Relaxed crystal structures

MgPd2Pt5 (I4/mmm), relaxed in r2SCAN:
{"group": "I4/mmm", "cell": {"a": 3.904, "c": 15.858}, "sites": [["Mg", "2a", 0, 0, 0], ["Pd", "4e", 0, 0, 0.2538], ["Pt", "2b", 0, 0, 0.5], ["Pt", "8g", 0, 0.5, 0.1231]]}

Mg4Rh3Pt9 (Pm-3m), relaxed in r2SCAN:
{"group": "Pm-3m", "cell": {"a": 7.82}, "sites": [["Mg", "8g", 0.2496, 0.2496, 0.2496], ["Rh", "6e", 0.2432, 0, 0], ["Pt", "12h", 0.2466, 0.5, 0], ["Pt", "6f", 0.2481, 0.5, 0.5]]}

Rh6Pt26C (Pm-3m), relaxed in r2SCAN:
{"group": "Pm-3m", "cell": {"a": 7.88}, "sites": [["C", "1a", 0, 0, 0], ["Pt", "8g", 0.2492, 0.2492, 0.2492], ["Rh", "6e", 0.2541, 0, 0], ["Pt", "12h", 0.2483, 0.5, 0], ["Pt", "6f", 0.2489, 0.5, 0.5]]}

Mg4Ru3Pt9 (Pm-3m), relaxed in r2SCAN:
{"group": "Pm-3m", "cell": {"a": 7.837}, "sites": [["Mg", "8g", 0.2547, 0.2547, 0.2547], ["Ru", "6e", 0.234, 0, 0], ["Pt", "12h", 0.245, 0.5, 0], ["Pt", "6f", 0.2469, 0.5, 0.5]]}

Mg4Ni3Pt9 (Pm-3m), relaxed in r2SCAN:
{"group": "Pm-3m", "cell": {"a": 7.749}, "sites": [["Mg", "8g", 0.2475, 0.2475, 0.2475], ["Ni", "6e", 0.2353, 0, 0], ["Pt", "12h", 0.2434, 0.5, 0], ["Pt", "6f", 0.2477, 0.5, 0.5]]}

Mg10Ni3Pt27 (I4/m), relaxed in r2SCAN:
{"group": "I4/m", "cell": {"a": 12.361, "c": 15.62}, "sites": [["Mg", "16i", 0.1976, 0.0991, 0.1238], ["Mg", "16i", 0.2999, 0.3994, 0.1257], ["Mg", "8g", 0, 0.5, 0.1243], ["Ni", "4e", 0, 0, 0.1157], ["Ni", "8h", 0.1384, 0.9538, 0], ["Pt", "16i", 0.2951, 0.9015, 0.1227], ["Pt", "16i", 0.3993, 0.1989, 0.1245], ["Pt", "4e", 0, 0, 0.3735], ["Pt", "8h", 0.344, 0.0483, 0], ["Pt", "8h", 0.2457, 0.2451, 0], ["Pt", "8h", 0.4481, 0.8498, 0], ["Pt", "8h", 0.4513, 0.3492, 0], ["Pt", "16i", 0.1476, 0.9512, 0.2458], ["Pt", "16i", 0.3493, 0.0496, 0.249], ["Pt", "8f", 0.25, 0.25, 0.25]]}

Mg4Ni3Pt9 (Pm-3m), relaxed in BEEF-vdW:
{"group": "Pm-3m", "cell": {"a": 7.875}, "sites": [["Mg", "8g", 0.2467, 0.2467, 0.2467], ["Ni", "6e", 0.2346, 0, 0], ["Pt", "12h", 0.2431, 0.5, 0], ["Pt", "6f", 0.2475, 0.5, 0.5]]}
